Relaxed structures: Immm LiC(112) on P63/mmc MoSe2(0001)

4 cells of LiC(112) on 10 of MoSe2(0001), with [20-1] along [5-4-10]; the film is strained by +4.4% and −3.3% in the plane and +0.4% along its normal. The learned potential PET-MAD placed the film on the substrate, for up to three pairs of terminations. DFT then relaxed up to 6 Å on each side of the interface, with the rest of the substrate held and the rest of the film rigid, and the same atoms of each slab alone.

The interface (80 C, 80 Li, 40 Mo and 80 Se atoms), relaxed in r2SCAN+rVV10:
280
Lattice="-1.655 8.5995 0 -9.9299 -5.733 0 0 0 57.6" pbc="T T F"
Se -9.925 -1.911 6.949
Se -6.615 -1.911 6.949
Se -8.27 0.955 6.949
Se -4.96 0.955 6.949
Se -1.65 0.955 6.949
Se -9.925 3.822 6.949
Se -6.615 3.822 6.949
Se -3.305 3.822 6.949
Se -4.96 6.688 6.949
Se -1.65 6.688 6.949
Mo -9.927 -3.823 8.604
Mo -8.272 -0.956 8.604
Mo -4.962 -0.956 8.604
Mo -9.927 1.91 8.604
Mo -6.617 1.91 8.604
Mo -3.307 1.91 8.604
Mo -8.272 4.777 8.604
Mo -4.962 4.777 8.604
Mo -1.652 4.777 8.604
Mo -3.307 7.643 8.604
Se -9.928 -1.913 10.253
Se -6.617 -1.912 10.253
Se -8.273 0.954 10.253
Se -4.963 0.954 10.253
Se -1.653 0.954 10.253
Se -9.928 3.82 10.253
Se -6.617 3.821 10.253
Se -3.308 3.82 10.253
Se -4.963 6.687 10.253
Se -1.653 6.687 10.253
Se -9.93 -3.822 13.537
Se -6.62 -3.822 13.537
Se -8.275 -0.956 13.537
Se -4.965 -0.956 13.537
Se -1.655 -0.956 13.537
Se -9.93 1.911 13.537
Se -6.62 1.911 13.537
Se -3.31 1.911 13.537
Se -4.965 4.777 13.537
Se -1.655 4.778 13.537
Mo -8.275 -4.777 15.197
Mo -9.93 -1.911 15.197
Mo -6.62 -1.911 15.197
Mo -3.31 -1.911 15.197
Mo -8.275 0.955 15.197
Mo -4.965 0.955 15.197
Mo -1.655 0.956 15.197
Mo -6.62 3.822 15.197
Mo -3.31 3.822 15.197
Mo -1.655 6.689 15.197
Se -9.93 -3.822 16.856
Se -6.62 -3.822 16.856
Se -8.275 -0.956 16.856
Se -4.965 -0.956 16.856
Se -1.655 -0.956 16.856
Se -9.93 1.911 16.856
Se -6.62 1.911 16.856
Se -3.31 1.911 16.856
Se -4.965 4.777 16.856
Se -1.655 4.778 16.856
Se -8.275 -4.777 20.101
Se -9.93 -1.911 20.101
Se -6.62 -1.911 20.101
Se -3.31 -1.911 20.101
Se -8.275 0.955 20.101
Se -4.965 0.955 20.101
Se -1.655 0.956 20.101
Se -6.62 3.822 20.101
Se -3.31 3.822 20.101
Se -1.655 6.689 20.101
Mo -9.93 -3.822 21.76
Mo -6.62 -3.822 21.76
Mo -8.275 -0.956 21.76
Mo -4.965 -0.956 21.76
Mo -1.655 -0.956 21.76
Mo -9.93 1.911 21.76
Mo -6.62 1.911 21.76
Mo -3.31 1.911 21.76
Mo -4.965 4.777 21.76
Mo -1.655 4.778 21.76
Se -8.275 -4.777 23.419
Se -9.93 -1.911 23.419
Se -6.62 -1.911 23.419
Se -3.31 -1.911 23.419
Se -8.275 0.955 23.419
Se -4.965 0.955 23.419
Se -1.655 0.956 23.419
Se -6.62 3.822 23.419
Se -3.31 3.822 23.419
Se -1.655 6.689 23.419
Se -9.941 -3.82 26.624
Se -1.676 -0.951 26.643
Se -8.278 -0.948 26.619
Se -9.961 1.928 26.637
Se -6.63 1.925 26.631
Se -3.332 1.925 26.637
Se -4.985 4.79 26.647
Se -1.686 4.794 26.629
Se -6.641 -3.807 26.652
Se -4.981 -0.943 26.654
Mo -8.296 -4.766 28.305
Mo -9.948 -1.897 28.259
Mo -6.639 -1.894 28.31
Mo -3.328 -1.9 28.306
Mo -8.297 0.965 28.267
Mo -4.982 0.971 28.304
Mo -1.671 0.97 28.282
Mo -6.643 3.83 28.295
Mo -3.328 3.831 28.3
Mo -1.676 6.695 28.303
Se -9.955 -3.788 29.934
Se -8.314 -0.934 29.926
Se -9.94 1.909 29.95
Se -6.658 1.914 29.939
Se -3.311 1.919 29.949
Se -1.656 4.773 29.939
Se -6.638 -3.811 29.965
Se -4.976 -0.937 29.967
Se -1.674 -0.932 29.954
Se -4.992 4.782 29.957
C -8.752 -4.935 32.979
Li -6.997 -3.748 33.033
C -6.705 -1.352 32.992
C -4.635 2.276 32.989
C -2.541 5.854 32.958
Li -9.612 -2.977 33.114
Li -1.743 -0.789 33.075
Li -4.951 -0.171 33.057
Li -7.529 0.613 33.133
Li -10.714 1.301 33.054
Li -2.88 3.449 33.088
Li -5.455 4.241 33.084
C -9.93 -5.279 33.223
C -7.876 -1.725 33.219
C -5.795 1.868 33.22
C -3.708 5.487 33.219
C -3.184 -0.359 34.644
C -6.898 4.654 34.648
C -8.97 1.067 34.664
C -1.118 3.221 34.66
Li -9.14 -1.278 34.919
Li -1.277 0.874 34.914
Li -7.06 2.315 34.92
Li -4.989 5.898 34.914
Li -6.15 -1.894 35.023
Li -4.087 1.699 35.019
Li -9.869 3.132 35.021
Li -2.015 5.294 35.013
C -4.254 -0.658 35.22
C -10.049 0.773 35.225
C -2.193 2.925 35.228
C -7.971 4.356 35.218
C -9.557 -5.05 36.705
C -7.489 -1.47 36.708
C -5.422 2.116 36.709
C -3.353 5.702 36.705
Li -7.67 -3.843 36.894
Li -2.644 -0.839 36.923
Li -5.604 -0.26 36.895
Li -8.434 0.59 36.927
Li -0.575 2.741 36.926
Li -3.54 3.324 36.899
Li -6.366 4.176 36.924
Li -1.469 6.908 36.898
C -8.623 -1.787 37.129
C -0.761 0.365 37.127
C -6.555 1.796 37.132
C -4.485 5.382 37.129
C -3.991 -0.473 38.594
C -9.784 0.961 38.594
C -1.922 3.111 38.594
C -7.715 4.544 38.594
Li -9.938 -1.361 38.837
Li -2.076 0.789 38.837
Li -7.869 2.222 38.837
Li -5.8 5.805 38.837
Li -6.996 -1.97 38.906
Li -4.927 1.613 38.906
Li -10.719 3.046 38.906
Li -2.858 5.196 38.906
C -5.082 -0.705 39.154
C -10.874 0.729 39.154
C -3.013 2.879 39.154
C -8.806 4.312 39.154
C -8.384 -1.587 40.555
C -0.523 0.563 40.555
C -6.315 1.996 40.555
C -4.246 5.579 40.555
Li -8.538 -3.909 40.797
Li -6.469 -0.326 40.797
Li -4.4 3.257 40.797
Li -2.332 6.84 40.797
Li -3.527 -0.935 40.867
Li -9.32 0.498 40.867
Li -1.458 2.648 40.867
Li -7.251 4.082 40.867
C -9.475 -1.819 41.114
C -1.613 0.331 41.114
C -7.406 1.764 41.114
C -5.337 5.347 41.114
C -4.915 -0.552 42.515
C -10.708 0.881 42.515
C -2.847 3.031 42.515
C -8.639 4.464 42.515
Li -5.069 -2.874 42.758
Li -7.92 -2.049 42.827
Li -0.059 0.1 42.827
Li -3.001 0.709 42.758
Li -5.851 1.534 42.827
Li -8.793 2.143 42.758
Li -0.932 4.293 42.758
Li -3.782 5.117 42.827
C -8.075 -4.367 43.075
C -6.006 -0.784 43.075
C -3.937 2.799 43.075
C -1.869 6.382 43.075
C -9.308 -1.667 44.476
C -1.447 0.483 44.476
C -7.239 1.916 44.476
C -5.171 5.5 44.476
Li -9.462 -3.988 44.718
Li -7.393 -0.405 44.718
Li -5.325 3.178 44.718
Li -3.256 6.761 44.718
Li -4.452 -1.014 44.788
Li -10.244 0.419 44.788
Li -2.383 2.569 44.788
Li -8.175 4.002 44.788
C -10.399 -1.899 45.035
C -2.538 0.251 45.035
C -8.33 1.684 45.035
C -6.261 5.268 45.035
C -7.852 -4.163 46.488
C -5.783 -0.58 46.488
C -3.715 3.003 46.488
C -1.646 6.586 46.488
Li -5.973 -2.954 46.686
Li -8.791 -2.115 46.708
Li -0.93 0.035 46.708
Li -3.904 0.629 46.686
Li -6.722 1.468 46.708
Li -9.696 2.062 46.686
Li -1.835 4.212 46.686
Li -4.654 5.051 46.708
C -8.981 -4.492 46.908
C -6.912 -0.909 46.908
C -4.843 2.674 46.908
C -2.775 6.257 46.908
C -10.15 -1.708 48.395
C -2.289 0.442 48.395
C -8.082 1.876 48.395
C -6.013 5.459 48.395
Li -8.252 -0.49 48.61
Li -0.391 1.66 48.61
Li -6.183 3.093 48.61
Li -4.115 6.676 48.61
Li -5.269 -1.099 48.68
Li -11.061 0.334 48.68
Li -3.2 2.484 48.68
Li -8.992 3.918 48.68
C -3.374 0.135 48.928
C -9.167 1.569 48.928
C -1.306 3.719 48.928
C -7.098 5.152 48.928
C -8.623 -4.246 50.392
C -6.555 -0.663 50.392
C -4.486 2.92 50.392
C -2.417 6.503 50.392
Li -6.903 -2.948 50.46
Li -9.456 -2.217 50.519
Li -1.595 -0.067 50.519
Li -4.834 0.635 50.46
Li -7.388 1.366 50.519
Li -10.627 2.068 50.46
Li -2.765 4.218 50.46
Li -5.319 4.949 50.519
C -9.793 -4.567 50.692
C -7.724 -0.984 50.692
C -5.655 2.599 50.692
C -3.587 6.182 50.692

The strained slab of Immm LiC(112) alone (80 C and 80 Li atoms), relaxed in r2SCAN+rVV10:
160
Lattice="-1.655 8.5995 0 -9.9299 -5.733 0 0 0 32" pbc="T T F"
C -8.754 -4.934 7.122
C -6.685 -1.351 7.122
C -4.616 2.232 7.122
C -2.548 5.815 7.122
Li -7.011 -3.731 7.264
Li -9.583 -2.975 7.337
Li -1.722 -0.825 7.336
Li -4.943 -0.148 7.264
Li -7.514 0.608 7.337
Li -10.735 1.285 7.264
Li -2.874 3.435 7.263
Li -5.446 4.191 7.337
C -9.923 -5.281 7.4
C -7.854 -1.698 7.401
C -5.785 1.885 7.401
C -3.717 5.468 7.4
C -3.173 -0.36 8.87
C -8.966 1.074 8.87
C -1.104 3.224 8.87
C -6.897 4.657 8.87
Li -9.129 -1.266 9.113
Li -1.268 0.884 9.113
Li -7.06 2.317 9.113
Li -4.992 5.9 9.113
Li -6.16 -1.875 9.2
Li -4.091 1.708 9.2
Li -9.884 3.141 9.2
Li -2.022 5.291 9.2
C -4.261 -0.653 9.412
C -10.054 0.781 9.412
C -2.193 2.93 9.412
C -7.985 4.364 9.412
C -9.565 -5.042 10.893
C -7.496 -1.459 10.893
C -5.427 2.124 10.893
C -3.358 5.707 10.893
Li -7.68 -3.835 11.088
Li -2.646 -0.835 11.123
Li -5.611 -0.252 11.088
Li -8.438 0.598 11.123
Li -0.577 2.748 11.123
Li -3.543 3.331 11.088
Li -6.37 4.181 11.123
Li -1.474 6.914 11.088
C -8.626 -1.778 11.324
C -0.765 0.372 11.324
C -6.557 1.806 11.324
C -4.489 5.389 11.324
C -4.004 -0.461 12.78
C -9.796 0.972 12.78
C -1.935 3.122 12.78
C -7.727 4.556 12.78
Li -9.95 -1.35 13.023
Li -2.089 0.8 13.023
Li -7.881 2.234 13.023
Li -5.813 5.817 13.023
Li -7.008 -1.958 13.092
Li -4.939 1.625 13.092
Li -10.732 3.058 13.092
Li -2.871 5.208 13.092
C -5.094 -0.693 13.34
C -10.887 0.74 13.34
C -3.026 2.89 13.34
C -8.818 4.323 13.34
C -8.396 -1.576 14.741
C -0.535 0.574 14.741
C -6.328 2.008 14.741
C -4.259 5.591 14.741
Li -8.55 -3.897 14.983
Li -6.482 -0.314 14.983
Li -4.413 3.269 14.983
Li -2.344 6.852 14.983
Li -3.54 -0.923 15.053
Li -9.332 0.51 15.053
Li -1.471 2.66 15.053
Li -7.263 4.093 15.053
C -9.487 -1.808 15.3
C -1.626 0.342 15.3
C -7.418 1.776 15.3
C -5.35 5.359 15.3
C -4.928 -0.54 16.701
C -10.72 0.893 16.701
C -2.859 3.043 16.701
C -8.652 4.476 16.701
Li -5.082 -2.862 16.944
Li -3.013 0.721 16.944
Li -8.806 2.154 16.944
Li -0.944 4.304 16.944
Li -7.933 -2.038 17.013
Li -0.071 0.112 17.013
Li -5.864 1.545 17.013
Li -3.795 5.128 17.013
C -8.087 -4.356 17.261
C -6.019 -0.773 17.261
C -3.95 2.811 17.261
C -1.881 6.394 17.261
C -9.321 -1.655 18.662
C -1.46 0.495 18.662
C -7.252 1.928 18.662
C -5.183 5.511 18.662
Li -9.475 -3.977 18.904
Li -7.406 -0.394 18.904
Li -5.337 3.189 18.904
Li -3.268 6.772 18.904
Li -4.464 -1.003 18.974
Li -10.257 0.431 18.974
Li -2.395 2.581 18.974
Li -8.188 4.014 18.974
C -10.411 -1.887 19.221
C -2.55 0.263 19.221
C -8.343 1.696 19.221
C -6.274 5.279 19.221
C -7.865 -4.152 20.674
C -5.796 -0.569 20.674
C -3.727 3.014 20.674
C -1.658 6.598 20.674
Li -5.985 -2.942 20.872
Li -8.804 -2.103 20.894
Li -0.942 0.047 20.894
Li -3.917 0.641 20.872
Li -6.735 1.48 20.894
Li -9.709 2.074 20.872
Li -1.848 4.224 20.872
Li -4.666 5.063 20.894
C -8.993 -4.481 21.094
C -6.925 -0.898 21.094
C -4.856 2.686 21.094
C -2.787 6.269 21.094
C -10.163 -1.696 22.581
C -2.302 0.454 22.581
C -8.094 1.887 22.581
C -6.025 5.47 22.581
Li -8.265 -0.478 22.796
Li -0.404 1.672 22.796
Li -6.196 3.105 22.796
Li -4.127 6.688 22.796
Li -5.281 -1.087 22.866
Li -11.073 0.346 22.866
Li -3.212 2.496 22.866
Li -9.005 3.929 22.866
C -3.387 0.147 23.114
C -9.179 1.58 23.114
C -1.318 3.73 23.114
C -7.111 5.164 23.114
C -8.636 -4.235 24.578
Li -6.915 -2.937 24.646
C -6.567 -0.651 24.578
Li -4.847 0.646 24.646
Li -10.639 2.08 24.646
C -4.499 2.932 24.578
Li -2.778 4.23 24.646
C -2.43 6.515 24.578
Li -9.469 -2.205 24.706
Li -1.608 -0.055 24.706
Li -7.4 1.378 24.706
Li -5.331 4.961 24.706
C -9.805 -4.556 24.878
C -7.737 -0.972 24.878
C -5.668 2.611 24.878
C -3.599 6.194 24.878
